Relaxed structures: bilayer ZrTe2

The layers stand free in vacuum.

One layer alone (2 Te and 1 Zr atoms), relaxed in r2SCAN+rVV10:
3
Lattice="3.9927 0 0 -1.9963 3.4578 0 0 0 25.92" pbc="T T F"
Te 1.996 1.153 14.569
Zr 0 0 16.338
Te 0 2.305 18.107
